Relaxed structures: Cu9Al4 with Zn on 6 of 16 Al sites

The cell and atoms relaxed within their starting symmetry. The learned potential PET-MAD chose the sites of any additives.

The crystal (Al10Cu36Zn6), relaxed in r2SCAN:
{"group": "Cm", "cell": {"a": 12.189, "b": 12.173, "c": 8.615, "beta": 90.07}, "sites": [["Al", "2a", 0.1879, 0, 0.466], ["Al", "2a", 0.3113, 0.5, 0.4659], ["Al", "4b", 0.0003, 0.1874, 0.533], ["Al", "4b", 0.1398, 0.3273, 0.8129], ["Al", "4b", 0.1726, 0.3619, 0.189], ["Al", "4b", 0.3269, 0.1391, 0.1886], ["Cu", "2a", 0, 0, 0.645], ["Cu", "2a", 0.0016, 0.5, 0.855], ["Cu", "2a", 0.1049, 0.5, 0.3961], ["Cu", "2a", 0.1712, 0, 0.1703], ["Cu", "2a", 0.1732, 0.5, 0.6736], ["Cu", "2a", 0.1858, 0.5, 0.9685], ["Cu", "2a", 0.3176, 0, 0.97], ["Cu", "2a", 0.3262, 0, 0.6739], ["Cu", "2a", 0.329, 0.5, 0.1711], ["Cu", "2a", 0.3934, 0, 0.3951], ["Cu", "2a", 0.4997, 0.5, 0.3541], ["Cu", "2a", 0.4998, 0, 0.1462], ["Cu", "4b", 0.0009, 0.1711, 0.8278], ["Cu", "4b", 0.1411, 0.1735, 0.3143], ["Cu", "4b", 0.1741, 0.1434, 0.6833], ["Cu", "4b", 0.1765, 0.1779, 0.0015], ["Cu", "4b", 0.1767, 0.3227, 0.5003], ["Cu", "4b", 0.3222, 0.3229, 0.0004], ["Cu", "4b", 0.3225, 0.1773, 0.4976], ["Cu", "4b", 0.3269, 0.3572, 0.6842], ["Cu", "4b", 0.3589, 0.327, 0.3143], ["Cu", "4b", 0.4988, 0.1076, 0.6092], ["Cu", "4b", 0.4994, 0.1848, 0.0314], ["Cu", "4b", 0.4998, 0.1732, 0.3272], ["Zn", "2a", 0.121, 0, 0.8795], ["Zn", "2a", 0.3831, 0.5, 0.8814], ["Zn", "4b", 0.36, 0.1729, 0.8137], ["Zn", "4b", 0.4997, 0.3833, 0.1154]]}
